Relaxed structures: Pm-3n Cr3Si(100) on Fm-3m Pd(100)

2 cells of Cr3Si(100) on 5 of Pd(100), with [01-1] along [01-3]; the film is strained by −2.4% and −2.4% in the plane and +1.2% along its normal. The learned potential PET-MAD placed the film on the substrate, for up to three pairs of terminations. DFT then relaxed up to 6 Å on each side of the interface, with the rest of the substrate held and the rest of the film rigid, and the same atoms of each slab alone.

The interface (36 Cr, 30 Pd and 12 Si atoms), relaxed in r2SCAN+rVV10:
78
Lattice="2.7557 5.5115 0 -5.5115 2.7557 0 0 0 38.4" pbc="T T F"
Pd -1.376 1.379 7.245
Pd -4.132 4.134 7.245
Pd -1.376 4.134 7.245
Pd 1.38 4.134 7.245
Pd -1.376 6.89 7.245
Pd -5.511 2.756 9.165
Pd -2.755 2.756 9.165
Pd 0.001 2.756 9.165
Pd -2.755 5.512 9.165
Pd 0.001 5.512 9.165
Pd -1.377 1.379 11.097
Pd -4.132 4.135 11.097
Pd -1.377 4.135 11.097
Pd 1.379 4.135 11.097
Pd -1.377 6.891 11.097
Pd -0.001 0.011 13.019
Pd -2.752 2.747 13.019
Pd 0.004 2.754 13.039
Pd -2.754 5.513 13.042
Pd -0.002 5.516 13.039
Pd -1.377 1.379 15.028
Pd -4.146 4.082 14.989
Pd -1.384 4.091 14.957
Pd 1.387 4.178 14.957
Pd -1.364 6.942 14.989
Pd -2.755 5.512 16.795
Pd 0.082 2.761 16.92
Pd -0.079 5.508 16.92
Pd -2.662 2.787 17.182
Pd 2.664 5.482 17.181
Si -0.001 4.134 18.904
Si -4.135 2.757 19.016
Cr -3.779 5.167 19.029
Cr -1.735 5.859 19.029
Cr -0.403 1.724 19.121
Cr 0.4 6.545 19.122
Cr -2.046 3.468 20.015
Cr 2.044 4.801 20.015
Si -2.757 5.513 21.237
Si -1.379 1.379 21.303
Cr 0.343 3.109 21.251
Cr -4.477 3.789 21.266
Cr -0.345 5.16 21.251
Cr -1.036 7.236 21.266
Cr -2.069 3.455 22.325
Cr 2.067 4.814 22.325
Cr -0.351 1.722 23.525
Si -4.135 2.757 23.509
Si -0.001 4.135 23.504
Cr -3.78 5.171 23.513
Cr -1.734 5.854 23.514
Cr 0.348 6.547 23.525
Cr -2.068 3.445 24.649
Cr 2.066 4.823 24.649
Si -1.379 1.379 25.779
Cr 0.341 3.107 25.778
Cr -4.478 3.786 25.779
Cr -0.344 5.164 25.779
Si -2.757 5.513 25.779
Cr -1.037 7.24 25.778
Cr -2.067 3.446 26.866
Cr 2.066 4.823 26.866
Cr -0.358 1.72 28.039
Si -4.135 2.758 27.998
Si -0.001 4.136 27.998
Cr -3.779 5.172 28.038
Cr -1.736 5.853 28.039
Cr 0.355 6.55 28.038
Cr -2.067 3.445 29.193
Cr 2.067 4.823 29.193
Si -1.379 1.378 30.343
Cr 0.319 3.176 30.258
Cr -4.453 3.714 30.261
Cr -0.32 5.091 30.261
Si -2.757 5.512 30.343
Cr -1.059 7.31 30.258
Cr -2.071 3.443 31.239
Cr 2.063 4.821 31.239

The strained slab of Pm-3n Cr3Si(100) alone (36 Cr and 12 Si atoms), relaxed in r2SCAN+rVV10:
48
Lattice="2.7557 5.5115 0 -5.5115 2.7557 0 0 0 25.6" pbc="T T F"
Si -4.136 2.757 6.574
Si -0.003 4.135 6.574
Cr -0.353 1.721 6.86
Cr -3.785 5.17 6.86
Cr -1.731 5.855 6.86
Cr 0.348 6.548 6.86
Cr -2.069 3.446 7.698
Cr 2.064 4.824 7.698
Si -1.38 1.379 9.007
Cr 0.337 3.116 8.956
Cr -4.476 3.775 8.956
Cr -0.342 5.153 8.956
Si -2.758 5.513 9.007
Cr -1.041 7.25 8.956
Cr -2.069 3.446 10.035
Cr 2.064 4.824 10.035
Cr -0.354 1.721 11.238
Si -4.136 2.757 11.209
Si -0.003 4.135 11.209
Cr -3.784 5.171 11.238
Cr -1.732 5.855 11.238
Cr 0.349 6.548 11.238
Cr -2.069 3.446 12.361
Cr 2.065 4.823 12.361
Si -1.381 1.379 13.49
Cr 0.34 3.107 13.489
Cr -4.479 3.786 13.491
Cr -0.345 5.164 13.491
Si -2.759 5.513 13.49
Cr -1.038 7.24 13.489
Cr -2.068 3.446 14.578
Cr 2.065 4.824 14.578
Si -4.136 2.758 15.71
Si -0.002 4.136 15.71
Cr -3.78 5.172 15.75
Cr 0.353 6.55 15.75
Cr -0.359 1.72 15.75
Cr -1.737 5.854 15.75
Cr -2.068 3.445 16.904
Cr 2.065 4.823 16.904
Cr 0.318 3.177 17.97
Cr -4.454 3.714 17.973
Cr -0.321 5.092 17.973
Cr -1.06 7.31 17.97
Si -1.381 1.378 18.055
Si -2.758 5.512 18.055
Cr -2.072 3.443 18.951
Cr 2.061 4.821 18.951

The interface (36 Cr, 30 Pd and 12 Si atoms), relaxed in r2SCAN+rVV10:
78
Lattice="2.7557 5.5115 0 -5.5115 2.7557 0 0 0 38.4" pbc="T T F"
Pd -1.376 1.379 7.384
Pd -4.132 4.134 7.384
Pd -1.376 4.134 7.384
Pd 1.38 4.134 7.384
Pd -1.376 6.89 7.384
Pd -5.511 2.756 9.303
Pd -2.755 2.756 9.303
Pd 0.001 2.756 9.303
Pd -2.755 5.512 9.303
Pd 0.001 5.512 9.303
Pd -1.377 1.379 11.235
Pd -4.132 4.135 11.235
Pd -1.377 4.135 11.235
Pd 1.379 4.135 11.235
Pd -1.377 6.891 11.235
Pd -2.763 2.746 13.152
Pd -5.502 2.754 13.153
Pd 0.012 2.762 13.225
Pd -2.765 5.524 13.182
Pd -0.03 5.521 13.171
Pd -1.496 1.358 15.072
Pd -4.09 3.959 15.104
Pd -1.455 4.226 15.092
Pd 1.485 4.261 15.098
Pd -1.418 6.854 15.405
Pd 0.083 2.794 16.561
Pd -2.632 2.666 17.236
Pd -0.338 0.287 17.349
Pd -2.938 5.349 17.296
Pd -0.204 5.336 17.457
Cr -1.675 7.077 18.632
Cr -0.482 2.921 18.73
Si 0.313 0.879 19.669
Cr -2.113 1.297 19.66
Cr 1.337 4.6 19.671
Si -1.099 5.007 19.703
Cr -2.799 3.293 19.778
Cr -3.524 5.398 19.791
Cr -1.768 7.08 20.808
Cr -0.394 2.947 20.885
Cr -0.736 0.539 21.957
Si -2.47 2.25 21.989
Si 1.678 3.65 22.005
Cr -4.192 3.985 21.989
Cr -2.116 4.672 21.995
Cr -0.053 5.358 21.962
Cr -0.397 2.949 23.145
Cr -1.773 7.083 23.137
Si 0.294 0.883 24.258
Cr -2.119 1.233 24.257
Cr -2.804 3.29 24.258
Cr 1.329 4.668 24.258
Si -1.084 5.017 24.258
Cr -3.497 5.367 24.257
Cr -0.395 2.951 25.388
Cr -1.773 7.085 25.388
Cr -0.743 0.538 26.502
Si -2.461 2.262 26.507
Si 1.672 3.64 26.507
Cr -4.181 3.985 26.503
Cr -2.121 4.671 26.502
Cr -0.047 5.362 26.503
Cr -0.394 2.95 27.658
Cr -1.772 7.084 27.658
Si 0.294 0.884 28.707
Si -1.084 5.018 28.707
Cr -2.128 1.259 28.761
Cr -2.796 3.265 28.762
Cr 1.338 4.643 28.762
Cr -3.506 5.393 28.761
Cr -0.396 2.951 30.045
Cr -1.774 7.085 30.045
Cr -0.776 0.526 30.837
Cr -4.15 3.994 30.836
Cr -2.154 4.66 30.837
Cr -0.016 5.372 30.836
Si -2.464 2.26 31.094
Si 1.67 3.638 31.094

The strained slab of Pm-3n Cr3Si(100) alone (36 Cr and 12 Si atoms), relaxed in r2SCAN+rVV10:
48
Lattice="2.7557 5.5115 0 -5.5115 2.7557 0 0 0 25.6" pbc="T T F"
Cr -0.435 2.961 6.601
Cr -1.765 7.11 6.603
Si 0.257 0.896 7.491
Si -1.12 5.028 7.491
Cr 1.305 4.653 7.646
Cr -3.539 5.407 7.646
Cr -2.163 1.269 7.651
Cr -2.832 3.278 7.651
Cr -0.426 2.964 8.7
Cr -1.804 7.097 8.704
Cr -0.758 0.557 9.842
Cr -4.228 3.993 9.841
Cr -2.136 4.69 9.842
Cr -0.095 5.371 9.841
Si -2.493 2.275 9.892
Si 1.64 3.653 9.891
Cr -0.426 2.964 11.023
Cr -1.805 7.097 11.024
Si 0.263 0.897 12.133
Cr -2.15 1.246 12.132
Cr -2.836 3.304 12.133
Cr 1.298 4.681 12.133
Si -1.115 5.031 12.133
Cr -3.528 5.38 12.132
Cr -0.427 2.965 13.263
Cr -1.804 7.099 13.263
Cr -0.774 0.551 14.378
Si -2.493 2.275 14.383
Si 1.641 3.653 14.383
Cr -4.212 3.998 14.378
Cr -2.152 4.685 14.378
Cr -0.079 5.376 14.378
Cr -0.426 2.964 15.533
Cr -1.804 7.097 15.533
Si 0.263 0.897 16.582
Cr -2.159 1.272 16.636
Cr -2.828 3.278 16.637
Cr 1.306 4.656 16.637
Si -1.115 5.031 16.582
Cr -3.537 5.406 16.636
Cr -0.427 2.965 17.92
Cr -1.805 7.098 17.92
Cr -0.807 0.54 18.713
Cr -4.181 4.007 18.711
Cr -2.185 4.674 18.713
Cr -0.048 5.385 18.711
Si -2.495 2.274 18.969
Si 1.639 3.652 18.969
